Relaxed structures from a DFT study of Zr on Cu's site at the top of the slip by 1/6[11-2] on (111) in Cu (Fm-3m)

They can include metastable forms and reference structures, such as a clean host or a free molecule. Learned potentials proposed many of the starting structures, and made any amorphous part.

A guest at one site (Cu131Zr), relaxed in r2SCAN with the slip held:
132
Lattice="7.5852 -4.3793 0 0 8.7586 0 -0.5942 -0.343 22.775" pbc="T T T"
Cu 6.321 -3.648 0.985
Cu 2.529 -1.456 0.981
Cu 5.057 -1.459 0.987
Cu 1.263 0.729 0.984
Cu 3.792 0.728 0.984
Cu 6.321 0.731 0.987
Cu 0.003 2.918 0.981
Cu 2.527 2.92 0.984
Cu 5.053 2.918 0.98
Cu 1.265 5.109 0.987
Cu 3.793 5.109 0.987
Cu 0.001 7.299 0.985
Cu 5.057 -2.919 3.048
Cu 1.262 -0.731 3.042
Cu 3.795 -0.731 3.043
Cu 6.332 -0.735 3.036
Cu -0.002 1.459 3.042
Cu 2.528 1.46 3.034
Cu 5.057 1.458 3.04
Cu 6.311 3.644 3.032
Cu 1.265 3.652 3.043
Cu 3.791 3.65 3.04
Cu 0.001 5.839 3.048
Cu 2.529 5.851 3.036
Cu 3.794 -2.178 5.113
Cu 6.329 -2.191 5.114
Cu -0.024 -0.014 5.076
Cu 2.527 -0.001 5.088
Cu 5.079 -0.013 5.079
Cu 1.263 2.189 5.088
Cu 3.791 2.189 5.087
Cu 6.313 2.183 5.104
Cu 0.011 4.375 5.113
Cu 2.528 4.406 5.079
Cu 5.047 4.375 5.104
Cu 1.267 6.577 5.114
Cu 1.221 0.705 7.108
Cu 3.833 0.705 7.11
Cu 2.527 2.967 7.11
Cu 6.297 -3.666 7.159
Cu 5.079 -1.463 7.175
Cu 2.532 -1.428 7.196
Cu 6.343 0.711 7.161
Cu 0.029 2.907 7.196
Cu 5.033 2.906 7.174
Cu 1.272 5.13 7.175
Cu 3.787 5.137 7.161
Cu -0.026 7.286 7.159
Cu 1.189 -0.81 9.241
Cu -0.107 1.434 9.241
Cu 5.161 1.456 9.232
Cu 6.306 3.641 9.243
Cu 3.841 3.741 9.232
Cu 5.049 -2.909 9.25
Cu 3.845 -0.785 9.288
Cu 6.333 -0.735 9.255
Zr 2.531 1.462 9.316
Cu 1.243 3.722 9.288
Cu 0.005 5.827 9.25
Cu 2.53 5.852 9.255
Cu 4.48 -1.834 11.414
Cu 7.006 -1.794 11.39
Cu 0.685 0.396 11.383
Cu 5.717 0.382 11.388
Cu 4.437 2.562 11.368
Cu 6.989 2.582 11.375
Cu 0.652 4.797 11.414
Cu 3.189 4.76 11.388
Cu 5.731 4.762 11.375
Cu 1.95 6.964 11.39
Cu 3.233 0.324 11.54
Cu 1.897 2.638 11.54
Cu 5.734 3.311 13.443
Cu 6.99 -3.259 13.455
Cu 3.201 -1.113 13.52
Cu 5.721 -1.065 13.462
Cu 1.927 1.113 13.503
Cu 4.474 1.128 13.495
Cu 6.985 1.129 13.459
Cu 0.636 3.328 13.52
Cu 3.214 3.311 13.495
Cu 1.938 5.487 13.462
Cu 4.471 5.485 13.459
Cu 0.673 7.683 13.455
Cu 5.727 -2.528 15.523
Cu 1.931 -0.348 15.537
Cu 4.46 -0.342 15.537
Cu 6.976 -0.33 15.544
Cu 0.664 1.847 15.537
Cu 3.197 1.846 15.544
Cu 5.732 1.856 15.527
Cu 1.934 4.034 15.537
Cu 4.473 4.035 15.527
Cu 6.995 4.039 15.518
Cu 0.674 6.224 15.523
Cu 3.203 6.206 15.544
Cu 4.463 -1.802 17.59
Cu 6.99 -1.801 17.587
Cu 0.669 0.386 17.589
Cu 3.197 0.385 17.594
Cu 5.722 0.393 17.594
Cu 1.932 2.576 17.594
Cu 4.463 2.577 17.588
Cu 6.994 2.578 17.582
Cu 0.671 4.766 17.59
Cu 3.202 4.759 17.594
Cu 5.729 4.768 17.582
Cu 1.935 6.954 17.587
Cu 6.99 -3.262 19.644
Cu 3.197 -1.074 19.649
Cu 5.727 -1.071 19.646
Cu 1.934 1.116 19.644
Cu 6.992 1.118 19.644
Cu 0.668 3.306 19.649
Cu 5.727 3.307 19.644
Cu 1.936 5.496 19.646
Cu 4.464 5.496 19.644
Cu 0.67 7.684 19.644
Cu 4.461 1.119 19.65
Cu 3.199 3.304 19.65
Cu 5.727 -2.532 21.703
Cu 1.933 -0.342 21.7
Cu 4.462 -0.343 21.702
Cu 6.991 -0.341 21.704
Cu 0.671 1.845 21.7
Cu 3.196 1.845 21.704
Cu 5.728 1.847 21.703
Cu 1.934 4.036 21.702
Cu 4.463 4.037 21.703
Cu 6.992 4.037 21.7
Cu 0.67 6.226 21.703
Cu 3.2 6.225 21.704

A guest at one site (Cu131Zr), relaxed in r2SCAN with the slip held:
132
Lattice="7.5852 -4.3793 0 0 8.7586 0 -0.5942 -0.343 22.775" pbc="T T T"
Cu 6.32 -3.652 0.976
Cu 2.531 -1.461 0.977
Cu 5.069 -1.466 0.969
Cu 1.265 0.73 0.967
Cu 3.793 0.728 0.976
Cu 6.321 0.73 0.982
Cu 0 2.922 0.977
Cu 2.527 2.921 0.976
Cu 5.045 2.913 0.968
Cu 1.264 5.123 0.969
Cu 3.793 5.109 0.982
Cu -0.003 7.299 0.976
Cu 5.065 -2.925 3.046
Cu 1.264 -0.731 3.02
Cu 3.818 -0.745 3.01
Cu 6.33 -0.733 3.046
Cu -0.001 1.46 3.02
Cu 2.529 1.46 3.021
Cu 5.049 1.454 3.045
Cu 3.783 3.645 3.045
Cu 6.295 3.634 3.01
Cu 1.264 3.679 3.01
Cu 0 5.848 3.046
Cu 2.53 5.849 3.046
Cu -0.046 -0.026 5.037
Cu 2.575 -0.028 5.037
Cu 1.263 2.244 5.037
Cu 3.814 -2.197 5.105
Cu 6.343 -2.201 5.123
Cu 5.075 -0.014 5.104
Cu 3.77 2.177 5.12
Cu 6.299 2.18 5.102
Cu 0.004 4.402 5.105
Cu 2.526 4.402 5.104
Cu 5.037 4.365 5.102
Cu 1.265 6.593 5.123
Cu 6.232 -3.648 7.187
Cu 2.57 -1.538 7.197
Cu 5.055 -1.457 7.191
Zr 1.266 0.731 7.218
Cu 3.883 0.731 7.191
Cu 6.322 0.727 7.185
Cu 5.057 2.92 7.183
Cu -0.046 2.995 7.197
Cu 2.575 2.997 7.191
Cu 1.266 5.106 7.191
Cu 3.791 5.111 7.185
Cu -0.043 7.221 7.187
Cu 6.342 3.662 9.249
Cu 5.028 -2.904 9.267
Cu 3.763 -0.713 9.267
Cu 6.295 -0.729 9.287
Cu 5.093 1.476 9.268
Cu 1.264 3.616 9.267
Cu 3.825 3.673 9.268
Cu -0.001 5.806 9.267
Cu 2.517 5.816 9.287
Cu 1.252 -0.793 9.373
Cu -0.061 1.48 9.373
Cu 2.61 1.507 9.365
Cu 4.468 -1.798 11.391
Cu 0.672 0.388 11.432
Cu 3.195 0.367 11.433
Cu 5.723 0.399 11.399
Cu 1.915 2.584 11.433
Cu 4.453 2.571 11.389
Cu 6.996 2.578 11.382
Cu 0.677 4.769 11.391
Cu 3.207 4.757 11.399
Cu 5.731 4.77 11.382
Cu 6.975 -1.772 11.451
Cu 1.953 6.927 11.451
Cu 5.728 3.307 13.449
Cu 6.988 -3.262 13.468
Cu 3.202 -1.079 13.479
Cu 5.715 -1.061 13.479
Cu 1.933 1.116 13.481
Cu 4.463 1.121 13.464
Cu 6.993 1.118 13.457
Cu 0.667 3.312 13.479
Cu 3.203 3.305 13.464
Cu 1.939 5.48 13.479
Cu 4.465 5.497 13.457
Cu 0.669 7.682 13.468
Cu 5.726 -2.531 15.52
Cu 1.933 -0.345 15.528
Cu 4.459 -0.338 15.531
Cu 6.99 -0.341 15.528
Cu 0.668 1.847 15.528
Cu 3.2 1.847 15.525
Cu 5.728 1.848 15.516
Cu 1.937 4.031 15.531
Cu 4.465 4.037 15.516
Cu 6.989 4.035 15.519
Cu 0.671 6.224 15.52
Cu 3.2 6.224 15.528
Cu 4.464 -1.801 17.581
Cu 6.989 -1.803 17.583
Cu 0.669 0.386 17.577
Cu 3.197 0.388 17.585
Cu 5.727 0.389 17.58
Cu 1.935 2.574 17.585
Cu 4.463 2.577 17.579
Cu 6.991 2.575 17.577
Cu 0.672 4.766 17.581
Cu 3.2 4.765 17.58
Cu 5.726 4.767 17.577
Cu 1.933 6.954 17.583
Cu 6.992 -3.264 19.634
Cu 3.198 -1.073 19.636
Cu 5.727 -1.071 19.639
Cu 1.931 1.115 19.638
Cu 4.463 1.117 19.638
Cu 6.992 1.117 19.637
Cu 0.67 3.306 19.636
Cu 3.199 3.307 19.638
Cu 5.728 3.307 19.634
Cu 1.936 5.495 19.639
Cu 4.463 5.497 19.637
Cu 0.669 7.687 19.634
Cu 5.731 -2.535 21.689
Cu 1.935 -0.345 21.693
Cu 4.462 -0.343 21.696
Cu 6.991 -0.342 21.696
Cu 0.669 1.848 21.693
Cu 3.194 1.844 21.689
Cu 5.727 1.847 21.695
Cu 1.934 4.036 21.696
Cu 4.463 4.037 21.695
Cu 6.99 4.036 21.693
Cu 0.67 6.23 21.689
Cu 3.199 6.226 21.696

A guest at one site (Cu131Zr), relaxed in r2SCAN with the slip held:
132
Lattice="7.5852 -4.3793 0 0 8.7586 0 -0.5942 -0.343 22.775" pbc="T T T"
Cu 2.557 -1.476 0.943
Cu 5.029 2.903 0.943
Cu 0 2.953 0.943
Cu 6.32 -3.649 0.953
Cu 5.066 -1.463 0.982
Cu 1.265 0.731 0.954
Cu 3.784 0.723 0.981
Cu 6.319 0.74 0.982
Cu 2.519 2.916 0.981
Cu 1.266 5.119 0.982
Cu 3.8 5.103 0.982
Cu 0 7.297 0.953
Cu 1.314 -0.76 2.964
Cu 3.812 -0.745 3.041
Cu 6.324 -0.705 3.041
Cu -0.001 1.518 2.964
Cu 5.033 1.45 3.041
Cu 3.773 3.634 3.041
Cu 6.271 3.621 2.964
Cu 1.261 3.674 3.041
Cu 2.552 5.829 3.041
Cu 5.08 -2.933 3.058
Cu 2.505 1.446 3.058
Cu 0 5.866 3.058
Cu 3.793 -2.19 5.127
Cu 6.276 -2.112 5.128
Zr 0 0 5.129
Cu 2.617 0 5.128
Cu 5.057 0 5.127
Cu 6.277 2.112 5.127
Cu 3.793 2.19 5.127
Cu 1.309 2.267 5.128
Cu 0 4.379 5.127
Cu 2.528 4.379 5.127
Cu 4.967 4.38 5.127
Cu 1.309 6.491 5.128
Cu 5.033 -1.451 7.214
Cu 2.505 -1.446 7.197
Cu 3.813 0.745 7.212
Cu 6.325 0.704 7.212
Cu 0 2.892 7.197
Cu 2.552 2.93 7.212
Cu 5.081 2.933 7.195
Cu 1.26 5.084 7.214
Cu 3.772 5.125 7.212
Cu 6.27 -3.619 7.292
Cu 1.315 0.759 7.292
Cu 0.001 7.24 7.292
Cu 5.026 -2.907 9.316
Cu 1.266 -0.729 9.303
Cu 3.785 -0.725 9.275
Cu 6.317 -0.743 9.272
Cu 0.002 1.461 9.303
Cu 2.564 1.48 9.312
Cu 5.068 1.463 9.269
Cu 1.265 3.641 9.275
Cu 6.32 3.649 9.302
Cu 3.801 3.658 9.269
Cu -0.005 5.806 9.316
Cu 2.515 5.842 9.272
Cu 4.456 -1.791 11.413
Cu 6.985 -1.799 11.401
Cu 0.671 0.387 11.411
Cu 3.199 0.381 11.403
Cu 5.73 0.389 11.392
Cu 1.93 2.58 11.403
Cu 4.46 2.575 11.391
Cu 6.994 2.577 11.405
Cu 0.678 4.755 11.413
Cu 3.202 4.768 11.392
Cu 5.728 4.769 11.405
Cu 1.934 6.948 11.401
Cu 6.991 -3.261 13.461
Cu 3.195 -1.071 13.465
Cu 5.727 -1.072 13.462
Cu 1.936 1.118 13.46
Cu 4.464 1.117 13.455
Cu 6.991 1.117 13.456
Cu 0.67 3.302 13.465
Cu 3.199 3.307 13.455
Cu 5.726 3.306 13.457
Cu 1.935 5.495 13.462
Cu 4.463 5.496 13.456
Cu 0.671 7.685 13.461
Cu 5.725 -2.534 15.517
Cu 1.933 -0.341 15.519
Cu 4.463 -0.342 15.515
Cu 6.992 -0.343 15.515
Cu 0.671 1.845 15.519
Cu 3.199 1.847 15.515
Cu 5.727 1.845 15.513
Cu 1.935 4.036 15.515
Cu 4.462 4.037 15.513
Cu 6.991 4.036 15.511
Cu 0.669 6.225 15.517
Cu 3.199 6.226 15.515
Cu 4.462 -1.802 17.573
Cu 6.991 -1.803 17.569
Cu 0.667 0.385 17.572
Cu 3.199 0.387 17.573
Cu 5.727 0.386 17.572
Cu 1.935 2.577 17.573
Cu 4.464 2.577 17.569
Cu 6.99 2.579 17.569
Cu 0.671 4.765 17.573
Cu 3.198 4.767 17.572
Cu 5.728 4.764 17.569
Cu 1.934 6.956 17.569
Cu 6.99 -3.261 19.628
Cu 3.198 -1.073 19.63
Cu 5.727 -1.073 19.63
Cu 1.93 1.115 19.624
Cu 4.463 1.117 19.629
Cu 6.991 1.121 19.623
Cu 0.67 3.306 19.63
Cu 3.199 3.307 19.629
Cu 5.726 3.306 19.628
Cu 1.935 5.496 19.63
Cu 4.466 5.494 19.623
Cu 0.671 7.684 19.628
Cu 5.727 -2.53 21.686
Cu 1.936 -0.345 21.685
Cu 4.462 -0.343 21.691
Cu 6.991 -0.329 21.678
Cu 0.669 1.849 21.685
Cu 3.186 1.84 21.677
Cu 5.724 1.846 21.685
Cu 1.934 4.036 21.691
Cu 4.461 4.034 21.685
Cu 6.992 4.037 21.677
Cu 0.673 6.225 21.686
Cu 3.211 6.219 21.678

A guest at one site (Cu131Zr), relaxed in r2SCAN with the slip held:
132
Lattice="7.5852 -4.3793 0 0 8.7586 0 -0.5942 -0.343 22.775" pbc="T T T"
Cu 5.057 -1.46 0.997
Cu 7.54 -1.382 0.997
Zr 1.265 0.73 0.997
Cu 3.882 0.73 0.997
Cu 6.321 0.73 0.997
Cu 7.541 2.842 0.997
Cu 5.057 2.92 0.997
Cu 2.573 2.997 0.997
Cu 1.264 5.109 0.997
Cu 3.793 5.109 0.997
Cu 6.232 5.109 0.997
Cu 2.573 7.221 0.997
Cu 5.037 -2.905 3.084
Cu 3.77 -0.716 3.067
Cu 6.298 -0.72 3.084
Cu 5.077 1.475 3.084
Cu 1.264 3.623 3.067
Cu 3.816 3.659 3.084
Cu 6.344 3.663 3.067
Cu 0.003 5.814 3.084
Cu 2.525 5.814 3.084
Cu 1.265 -0.788 3.161
Cu -0.05 1.489 3.161
Cu 2.578 1.488 3.161
Cu 3.783 -2.186 5.143
Cu 5.049 0.006 5.143
Cu 6.33 2.193 5.143
Cu -0.002 4.369 5.143
Cu 2.53 4.369 5.143
Cu 5.065 4.386 5.143
Cu 6.293 -2.173 5.181
Cu -0.001 -0.001 5.17
Cu 2.53 -0.001 5.171
Cu 1.264 2.191 5.171
Cu 3.821 2.206 5.181
Cu 1.264 6.536 5.181
Cu 6.32 -3.647 7.213
Cu 2.528 -1.463 7.212
Cu 5.044 -1.453 7.221
Cu 1.263 0.729 7.222
Cu 3.794 0.732 7.213
Cu 6.321 0.73 7.207
Cu -0.003 2.921 7.212
Cu 2.531 2.92 7.213
Cu 5.069 2.926 7.222
Cu 1.264 5.095 7.221
Cu 3.793 5.109 7.207
Cu 0.001 7.297 7.213
Cu 5.057 -2.919 9.27
Cu 1.265 -0.732 9.271
Cu 3.788 -0.728 9.276
Cu 6.321 -0.73 9.27
Cu -0.001 1.461 9.271
Cu 2.529 1.46 9.272
Cu 5.056 1.459 9.27
Cu 1.264 3.645 9.276
Cu 3.792 3.649 9.27
Cu 6.326 3.652 9.276
Cu 0 5.839 9.27
Cu 2.528 5.839 9.27
Cu 4.463 -1.802 11.384
Cu 6.99 -1.804 11.385
Cu 0.67 0.387 11.38
Cu 3.198 0.389 11.388
Cu 5.727 0.386 11.383
Cu 1.936 2.575 11.388
Cu 4.463 2.577 11.385
Cu 6.991 2.574 11.385
Cu 0.671 4.766 11.384
Cu 3.198 4.766 11.383
Cu 5.725 4.767 11.385
Cu 1.933 6.955 11.385
Cu 6.993 -3.264 13.44
Cu 3.198 -1.073 13.44
Cu 5.726 -1.072 13.443
Cu 1.931 1.115 13.442
Cu 4.464 1.117 13.443
Cu 6.991 1.116 13.442
Cu 0.67 3.306 13.44
Cu 3.199 3.308 13.443
Cu 5.728 3.307 13.44
Cu 1.935 5.495 13.443
Cu 4.462 5.497 13.442
Cu 0.67 7.688 13.44
Cu 5.731 -2.535 15.493
Cu 1.935 -0.344 15.497
Cu 4.462 -0.343 15.499
Cu 6.991 -0.343 15.499
Cu 0.669 1.848 15.497
Cu 3.195 1.844 15.493
Cu 5.727 1.847 15.499
Cu 1.934 4.036 15.499
Cu 4.463 4.037 15.499
Cu 6.99 4.036 15.498
Cu 0.67 6.23 15.493
Cu 3.199 6.226 15.499
Cu 4.475 -1.81 17.547
Cu 0.671 0.387 17.546
Cu 4.451 2.57 17.546
Cu 0.67 4.78 17.547
Cu 6.992 -1.8 17.555
Cu 3.2 0.385 17.555
Cu 5.726 0.387 17.56
Cu 1.933 2.579 17.555
Cu 6.988 2.576 17.555
Cu 3.198 4.766 17.56
Cu 5.725 4.764 17.555
Cu 1.937 6.955 17.555
Cu 6.99 -3.262 19.598
Cu 3.227 -1.089 19.587
Cu 5.736 -1.076 19.626
Cu 1.936 1.118 19.599
Cu 4.455 1.11 19.625
Cu 6.989 1.127 19.626
Cu 0.67 3.339 19.587
Cu 3.189 3.303 19.625
Cu 5.699 3.29 19.588
Cu 1.936 5.506 19.626
Cu 4.47 5.49 19.626
Cu 0.67 7.684 19.598
Cu 1.985 -0.373 21.608
Cu 0.669 1.905 21.608
Cu 6.941 4.008 21.608
Cu 5.75 -2.546 21.702
Cu 4.483 -0.358 21.685
Cu 6.994 -0.318 21.685
Cu 3.175 1.833 21.702
Cu 5.703 1.837 21.685
Cu 4.443 4.021 21.685
Cu 1.931 4.061 21.685
Cu 3.222 6.216 21.685
Cu 0.67 6.253 21.702

A guest at one site (Cu131Zr), relaxed in r2SCAN with the slip held:
132
Lattice="7.5852 -4.3793 0 0 8.7586 0 -0.5942 -0.343 22.775" pbc="T T T"
Cu 6.344 -3.64 1.018
Cu 2.531 -1.485 1.018
Cu 5.054 -1.485 1.018
Cu 1.287 0.743 1.001
Cu 6.298 0.743 1.002
Cu -0.02 2.935 1.018
Cu 1.241 5.119 1.018
Cu 3.793 5.083 1.002
Cu 0.02 7.314 1.018
Cu 3.793 0.671 1.095
Cu 2.478 2.949 1.095
Cu 5.106 2.948 1.096
Cu 5.058 -2.929 3.078
Cu 3.793 -0.763 3.116
Cu 1.274 -0.726 3.078
Cu 6.311 -0.726 3.078
Cu 0.008 1.466 3.078
Cu 2.527 1.459 3.105
Cu 5.058 1.459 3.106
Cu 1.236 3.666 3.116
Cu 3.793 3.651 3.106
Cu 6.349 3.666 3.116
Cu -0.008 5.845 3.078
Cu 2.527 5.829 3.078
Cu 6.321 -2.19 5.143
Cu 2.53 -0.002 5.148
Cu 5.056 -0.003 5.148
Cu 1.263 2.192 5.148
Cu 6.323 2.192 5.148
Cu 2.526 4.38 5.148
Cu 5.06 4.38 5.148
Cu 1.264 6.569 5.143
Cu 3.793 -2.204 5.156
Cu 0.012 0.007 5.157
Cu 3.791 2.189 5.157
Cu -0.012 4.386 5.156
Cu 6.32 -3.649 7.204
Cu 2.529 -1.459 7.203
Cu 5.056 -1.46 7.203
Cu 1.268 0.732 7.21
Cu 3.793 0.729 7.205
Cu 6.317 0.732 7.209
Cu 0.001 2.919 7.203
Cu 2.528 2.921 7.205
Cu 5.058 2.92 7.205
Cu 1.264 5.109 7.203
Cu 3.793 5.105 7.209
Cu 0 7.298 7.204
Cu 5.056 -2.919 9.262
Cu 1.264 -0.731 9.262
Cu 3.793 -0.73 9.265
Cu 6.322 -0.731 9.261
Cu -0.001 1.46 9.262
Cu 2.531 1.461 9.263
Cu 5.055 1.461 9.264
Cu 3.793 3.648 9.264
Cu 6.32 3.649 9.265
Cu 1.264 3.65 9.265
Cu 0 5.839 9.262
Cu 2.528 5.84 9.261
Cu 4.463 -1.804 11.378
Cu 6.991 -1.802 11.376
Cu 0.671 0.387 11.373
Cu 3.198 0.389 11.374
Cu 5.727 0.386 11.373
Cu 1.936 2.575 11.374
Cu 4.46 2.575 11.375
Cu 6.992 2.576 11.377
Cu 0.669 4.767 11.378
Cu 3.198 4.766 11.373
Cu 5.727 4.768 11.377
Cu 1.935 6.956 11.376
Cu 6.991 -3.262 13.434
Cu 3.198 -1.069 13.429
Cu 5.727 -1.073 13.435
Cu 1.933 1.116 13.433
Cu 4.463 1.116 13.433
Cu 6.99 1.117 13.435
Cu 0.674 3.304 13.429
Cu 3.198 3.308 13.433
Cu 5.723 3.304 13.428
Cu 1.935 5.496 13.435
Cu 4.462 5.495 13.435
Cu 0.671 7.686 13.434
Cu 5.727 -2.533 15.495
Cu 1.931 -0.343 15.49
Cu 4.465 -0.344 15.49
Cu 7.003 -0.35 15.482
Cu 0.668 1.844 15.49
Cu 3.2 1.847 15.481
Cu 5.728 1.844 15.49
Cu 1.935 4.039 15.49
Cu 4.461 4.038 15.49
Cu 6.979 4.029 15.481
Cu 0.67 6.226 15.495
Cu 3.198 6.24 15.482
Cu 0.642 0.371 17.522
Cu 3.198 0.385 17.532
Cu 5.755 0.37 17.522
Cu 1.933 2.577 17.532
Cu 4.464 2.577 17.534
Cu 3.198 4.799 17.522
Cu 4.464 -1.793 17.56
Cu 6.999 -1.809 17.56
Cu 6.983 2.57 17.56
Cu 0.68 4.763 17.56
Cu 5.717 4.762 17.56
Cu 1.933 6.966 17.56
Cu 1.885 1.088 19.543
Cu 4.513 1.087 19.543
Cu 3.198 3.365 19.543
Cu 6.971 -3.278 19.62
Cu 5.75 -1.083 19.62
Cu 3.198 -1.046 19.636
Cu 7.011 1.102 19.62
Cu 0.693 3.293 19.636
Cu 5.704 3.293 19.637
Cu 1.937 5.521 19.62
Cu 4.46 5.521 19.62
Cu 0.647 7.676 19.62
Cu 5.727 -2.533 21.707
Cu 1.89 -0.42 21.706
Cu 4.507 -0.421 21.707
Cu 6.991 -0.343 21.707
Cu 0.581 1.847 21.706
Zr 3.198 1.847 21.707
Cu 5.816 1.846 21.707
Cu 6.991 4.036 21.707
Cu 1.889 4.114 21.707
Cu 4.507 4.114 21.707
Cu 0.67 6.226 21.707
Cu 3.198 6.226 21.707
